Relaxed point defects in GaAl3O6 (P-1)

Each is one defect in a periodic cell, named by the atoms that it adds and removes. Nearby atoms may have rearranged, and its site needn't be the most stable one. Unless it was free, the lattice is the bulk crystal's, which may come from another functional.

One interstitial K atom (Al36Ga12KO72, charge +1), loosely relaxed in r2SCAN:
121
Lattice="-4.2164 7.3275 5.7724 -11.3399 -0.0012 -0.0014 2.9053 -2.9344 11.5453" pbc="T T T"
O -3.973 0.105 0.183
Al -1.331 -0.003 1.793
Al -7.006 0.039 1.924
O -11.483 1.455 1.878
O -5.863 1.513 2.013
O -2.596 1.534 2.044
O -8.358 1.522 2.091
O -1.528 0.012 3.703
O -7.238 -0.003 3.77
O -4.028 0.055 3.773
O -12.768 2.989 3.751
O -7.151 2.965 3.819
O -9.713 0 3.873
Al -2.82 1.486 3.922
O -4.005 2.947 3.88
Al -2.796 4.388 3.904
Al -8.562 1.465 3.983
O -9.698 2.999 4.019
Al -8.395 4.316 4.208
Ga -5.608 0.041 4.685
Ga 0.018 -0.028 4.732
Al -5.568 2.939 4.702
Ga -5.546 5.854 4.676
Al -11.292 2.903 4.761
O -9.504 5.868 4.797
Ga -11.419 5.863 5.154
O -2.722 -1.28 5.662
O -5.65 1.539 5.739
O -5.58 4.356 5.721
O -8.455 -1.443 5.799
O -8.422 1.385 5.826
O -11.346 1.483 5.778
O -2.71 1.46 5.766
O -2.702 4.47 5.763
O -14.041 7.233 5.75
O -11.39 4.233 5.888
O -8.202 4.302 5.978
Al -8.518 5.872 6.705
Al -8.48 -0.041 6.831
Al -2.778 0.051 6.8
Ga -2.768 2.965 6.816
Al -14.148 5.853 6.832
Ga -8.453 2.828 6.966
Al -5.547 -1.439 7.518
Al 0.084 -1.48 7.622
O -10.049 -0.031 7.648
O -4.35 0.005 7.572
Al -11.245 1.428 7.63
Al -5.506 1.475 7.59
Al -5.553 4.414 7.584
O -10.061 5.87 7.604
O -4.363 5.866 7.62
O -6.906 -0.037 7.724
O -4.365 2.95 7.686
Al -11.22 4.363 7.701
O -6.914 5.857 7.72
O -1.274 -0.047 7.774
O -10.066 2.884 7.794
O -6.814 2.904 7.823
O -1.215 2.916 7.84
O -12.607 5.859 7.768
O -5.654 -1.502 9.479
O -5.728 1.41 9.496
O -0.125 1.41 9.521
O -5.709 4.419 9.54
O -8.237 -1.504 9.607
O -0.045 -1.47 9.559
Al -7.057 -0.047 9.613
O -8.212 1.44 9.594
O -2.587 1.441 9.627
O -11.407 4.426 9.56
Al -7.095 5.902 9.593
Al -1.426 -0.01 9.741
Al -7.052 2.93 9.666
Al -1.437 2.915 9.726
O -8.248 4.404 9.688
O -2.605 4.389 9.69
Al -12.773 5.852 9.719
O -2.587 -1.528 9.774
Al 1.543 -1.494 10.433
Ga -9.842 1.421 10.424
Al -9.841 4.419 10.45
Al -4.182 -1.436 10.517
Ga -4.17 1.468 10.508
Al -4.173 4.391 10.47
O -6.904 -0.087 11.438
O -9.963 2.962 11.399
O -9.931 5.851 11.449
O 1.538 -2.897 11.474
O -9.909 -0.099 11.451
O -6.912 2.864 11.491
O -4.232 2.99 11.528
O -4.244 5.781 11.54
O -4.222 -0.034 11.558
O -1.324 0.072 11.602
O -1.326 2.88 11.574
O -4.294 -2.762 11.654
Ga -6.954 4.505 12.317
Al -6.972 1.346 12.361
Ga -6.976 -1.528 12.576
Al -1.369 1.484 12.623
Ga -12.723 4.385 12.615
Ga -1.336 -1.373 12.743
O -8.615 1.387 13.095
O -8.647 4.448 13.133
Al -9.878 2.92 13.201
Al -9.75 -0.033 13.307
Al -4.135 0.03 13.418
O -2.939 1.487 13.437
Al -4.147 2.924 13.384
O -5.521 1.443 13.501
O 0.221 1.475 13.505
O -11.081 4.376 13.528
O -2.975 4.378 13.513
O -5.494 4.395 13.572
K -7.386 2.921 14.287
O -9.818 2.918 15.275
O -4.333 2.909 15.334
O -1.045 2.918 15.334
Al -11.239 4.388 15.438
Al -5.498 4.478 15.717

One interstitial K atom (Al36Ga12KO72, charge -1), loosely relaxed in r2SCAN:
121
Lattice="-4.2164 7.3275 5.7724 -11.3399 -0.0012 -0.0014 2.9053 -2.9344 11.5453" pbc="T T T"
O -4.319 -0.002 0.051
O -11.755 1.375 1.336
Al -1.397 -0.053 1.701
Al -7.03 0.061 1.913
O -5.785 1.488 2.007
O -2.697 1.509 2.023
O -8.133 1.52 2.277
K -10.264 2.486 2.566
O -1.47 0.045 3.703
O -3.958 0.008 3.848
O -12.655 2.924 3.785
O -7.152 -0.063 3.859
Al -2.781 1.465 3.918
O -3.949 2.922 3.902
O -7.091 3.034 3.913
Al -2.763 4.352 3.859
O -9.646 0.102 3.971
Al -8.297 1.444 4.138
Al -8.41 4.476 4.112
O -9.537 3.01 4.608
Ga -5.532 0.008 4.748
Al -5.507 2.97 4.73
Ga -11.308 5.902 4.728
Ga 0.057 0.004 4.76
Al -11.294 2.986 5.023
O -5.58 1.542 5.75
O -5.521 4.396 5.723
O -2.67 4.453 5.737
O -8.431 -1.397 5.829
O -2.717 -1.387 5.774
O -2.711 1.432 5.785
O -8.245 1.372 5.947
O -11.395 1.479 5.851
O -11.386 4.472 5.868
O -8.251 4.59 5.928
Al -14.153 5.97 6.732
Al -2.775 0.022 6.823
Ga -8.481 2.99 6.785
Ga -2.777 2.976 6.802
Al -8.454 -0.032 6.929
Al -8.47 5.969 6.927
Al -5.517 -1.472 7.593
Al 0.082 -1.452 7.637
O -4.344 -0.004 7.614
Al -5.516 1.481 7.602
Al -5.512 4.424 7.58
O -4.359 5.871 7.629
O -10.056 0.006 7.664
Al -11.244 1.469 7.659
O -4.36 2.95 7.699
O -10.082 2.966 7.687
Al -11.252 4.471 7.692
O -10.047 5.914 7.714
O -6.865 -0.049 7.769
O -1.271 -0.011 7.79
O -12.563 2.978 7.827
O -6.835 2.982 7.765
O -12.618 5.867 7.821
O -6.896 5.896 7.796
O -5.734 -1.529 9.53
O -0.107 -1.445 9.546
O -8.226 1.488 9.519
O -5.735 1.459 9.493
O -0.132 1.488 9.506
O -5.698 4.435 9.542
O -8.322 -1.487 9.558
Al -7.086 -0.019 9.646
O -2.599 1.478 9.63
Al -7.066 2.965 9.631
O -11.398 4.418 9.592
O -2.639 -1.455 9.727
Al -1.436 2.939 9.741
O -8.253 4.43 9.651
Al -12.768 5.888 9.738
Al -7.032 5.873 9.694
Al -1.446 0.009 9.751
O -2.599 4.415 9.767
Ga -9.834 1.508 10.374
Al -4.217 -1.473 10.518
Al 1.468 -1.515 10.464
Ga -4.174 1.449 10.537
Al -9.823 4.432 10.456
Al -4.188 4.398 10.512
O -9.994 -0.011 11.326
O -6.995 0.015 11.446
O -9.874 2.997 11.443
O -6.936 2.929 11.469
O -4.266 2.984 11.547
O -9.828 5.812 11.524
O -4.241 5.813 11.548
O -4.267 -2.875 11.569
O -4.27 -0.073 11.556
O -1.338 0.137 11.607
O -1.304 2.855 11.593
Ga -6.99 -1.88 12.078
Al -6.967 1.475 12.405
Ga -1.366 -1.402 12.582
Ga -12.734 4.387 12.561
Ga -6.991 4.411 12.559
Al -1.364 1.53 12.763
Al -9.874 -0.041 13.123
O -8.568 1.456 13.185
Al -9.717 2.892 13.274
Al -4.113 -0.026 13.442
O -11.027 1.362 13.448
O -3.019 1.434 13.36
Al -4.143 2.914 13.408
O -11.061 4.402 13.436
O -8.585 4.372 13.431
O -2.982 4.409 13.46
O -5.559 1.42 13.561
O -5.456 4.403 13.589
O -1.207 2.683 14.773
O -9.958 2.888 15.198
Al -11.409 4.279 15.209
O -4.278 2.919 15.281
O -6.777 2.912 15.461
Al -5.63 4.41 15.518
Ga -2.49 2.95 16.163
O -11.985 3.786 16.795
O -3.078 4.369 17.177

One interstitial K atom (Al36Ga12KO72, atomic moments summing to 0.9 μB), loosely relaxed in r2SCAN:
121
Lattice="-4.2164 7.3275 5.7724 -11.3399 -0.0012 -0.0014 2.9053 -2.9344 11.5453" pbc="T T T"
O -3.95 0.142 0.214
O -7.168 0.187 0.181
Al -1.319 -0.006 1.803
Al -6.978 0.047 1.95
O -11.476 1.453 1.881
O -8.362 1.54 2.108
O -5.853 1.54 2.057
O -2.591 1.541 2.06
O -1.52 0.014 3.706
O -7.235 0.016 3.782
O -4.014 0.064 3.792
O -12.766 2.998 3.753
O -7.143 2.988 3.829
O -9.715 0.021 3.868
Al -2.808 1.501 3.93
O -4.001 2.953 3.896
Al -2.813 4.417 3.871
Al -8.568 1.484 3.989
O -9.685 3.019 4.035
Al -8.371 4.337 4.245
Ga -5.603 0.049 4.687
Ga 0.024 -0.003 4.737
Al -5.564 2.943 4.709
Ga -5.554 5.848 4.705
Al -11.288 2.959 4.775
O -9.339 5.869 4.81
Ga -11.387 5.875 5.104
O -2.719 -1.288 5.667
O -5.651 1.543 5.747
O -5.578 4.347 5.746
O -2.7 4.476 5.749
O -14.041 7.23 5.732
O -8.462 -1.424 5.771
O -8.422 1.387 5.833
O -11.344 1.51 5.778
O -2.705 1.46 5.773
O -11.353 4.238 5.953
O -8.178 4.276 6.024
Al -8.511 5.88 6.682
Al -8.485 -0.044 6.828
Al -2.784 0.047 6.798
Ga -2.761 2.976 6.807
Al -14.119 5.856 6.819
Ga -8.455 2.81 6.997
Al -5.562 -1.444 7.516
Al 0.071 -1.492 7.609
O -10.059 -0.036 7.632
O -4.356 0.002 7.568
Al -11.245 1.432 7.632
Al -5.503 1.476 7.597
Al -5.541 4.416 7.598
O -10.026 5.879 7.638
O -4.341 5.865 7.621
O -6.914 -0.037 7.72
O -4.356 2.948 7.693
Al -11.195 4.375 7.724
O -6.902 5.863 7.724
O -1.279 -0.054 7.772
O -10.06 2.869 7.84
O -6.809 2.891 7.84
O -12.606 5.863 7.798
O -1.219 2.912 7.851
O -5.663 -1.507 9.47
O -5.729 1.399 9.496
O -0.128 1.392 9.522
O -5.707 4.42 9.534
O -8.243 -1.513 9.609
O -0.034 -1.487 9.551
Al -7.054 -0.064 9.617
O -8.213 1.427 9.605
O -2.595 1.431 9.613
O -11.405 4.427 9.57
Al -7.096 5.905 9.595
Al -1.437 -0.025 9.73
Al -7.055 2.919 9.675
Al -1.45 2.908 9.714
O -8.243 4.401 9.695
O -2.608 4.39 9.69
Al -12.785 5.864 9.705
O -2.581 -1.545 9.765
Al 1.544 -1.505 10.437
Ga -9.847 1.413 10.437
Al -4.182 -1.493 10.516
Ga -4.174 1.445 10.51
Al -9.838 4.416 10.454
Al -4.178 4.393 10.469
O -6.905 -0.092 11.441
O -9.964 2.96 11.405
O -9.924 5.855 11.441
O 1.539 -2.897 11.494
O -9.915 -0.112 11.452
O -4.222 -0.065 11.542
O -6.92 2.862 11.492
O -1.333 2.877 11.546
O -4.239 2.984 11.51
O -4.247 5.792 11.526
O -1.338 0.06 11.578
Ga -6.97 4.497 12.334
Al -6.977 1.343 12.365
Ga -6.966 -1.538 12.572
Al -1.389 1.478 12.584
Ga -12.745 4.394 12.566
Ga -1.335 -1.347 12.766
O -8.621 1.379 13.089
O -8.66 4.448 13.139
Al -9.929 2.919 13.218
Al -9.75 -0.034 13.309
Al -4.148 0.034 13.407
O -2.952 1.478 13.389
Al -4.149 2.92 13.372
O -5.518 1.446 13.482
O 0.182 1.427 13.45
O -11.124 4.422 13.469
O -2.988 4.382 13.46
O -5.494 4.386 13.565
K -7.39 2.909 14.337
O -10.025 2.915 15.117
O -4.272 2.906 15.303
O -1.113 2.915 15.307
Al -11.26 4.355 15.4
Al -5.478 4.462 15.738
